Relaxed crystal structures

Bi2ScO4Cl (P4/mmm), relaxed in r2SCAN+rVV10:
{"group": "P4/mmm", "cell": {"a": 3.754, "c": 8.796}, "sites": [["Bi", "2g", 0, 0, 0.275], ["Sc", "1c", 0.5, 0.5, 0], ["O", "4i", 0, 0.5, 0.1445], ["Cl", "1d", 0.5, 0.5, 0.5]]}

Pb2ThKrO4 (P4/mmm), relaxed in r2SCAN+rVV10:
{"group": "P4/mmm", "cell": {"a": 3.99, "c": 10.835}, "sites": [["Pb", "2g", 0, 0, 0.2364], ["Th", "1c", 0.5, 0.5, 0], ["O", "4i", 0, 0.5, 0.1275], ["Kr", "1d", 0.5, 0.5, 0.5]]}

Pb2ThXeO4 (P4/mmm), relaxed in r2SCAN+rVV10:
{"group": "P4/mmm", "cell": {"a": 3.998, "c": 11.248}, "sites": [["Pb", "2g", 0, 0, 0.2272], ["Th", "1c", 0.5, 0.5, 0], ["O", "4i", 0, 0.5, 0.1226], ["Xe", "1d", 0.5, 0.5, 0.5]]}

Pb2PaO4I (P4/mmm), relaxed in r2SCAN+rVV10:
{"group": "P4/mmm", "cell": {"a": 3.891, "c": 9.858}, "sites": [["Pb", "2g", 0, 0, 0.2705], ["Pa", "1c", 0.5, 0.5, 0], ["O", "4i", 0, 0.5, 0.1282], ["I", "1d", 0.5, 0.5, 0.5]]}

Bi2ThO4Se (P4/mmm), relaxed in r2SCAN+rVV10:
{"group": "P4/mmm", "cell": {"a": 3.92, "c": 8.896}, "sites": [["Bi", "2g", 0, 0, 0.2975], ["Th", "1c", 0.5, 0.5, 0], ["O", "4i", 0, 0.5, 0.1571], ["Se", "1d", 0.5, 0.5, 0.5]]}

Bi2AcO4Cl (P4/mmm), relaxed in r2SCAN+rVV10:
{"group": "P4/mmm", "cell": {"a": 3.985, "c": 9.182}, "sites": [["Bi", "2g", 0, 0, 0.2894], ["Ac", "1c", 0.5, 0.5, 0], ["O", "4i", 0, 0.5, 0.1747], ["Cl", "1d", 0.5, 0.5, 0.5]]}
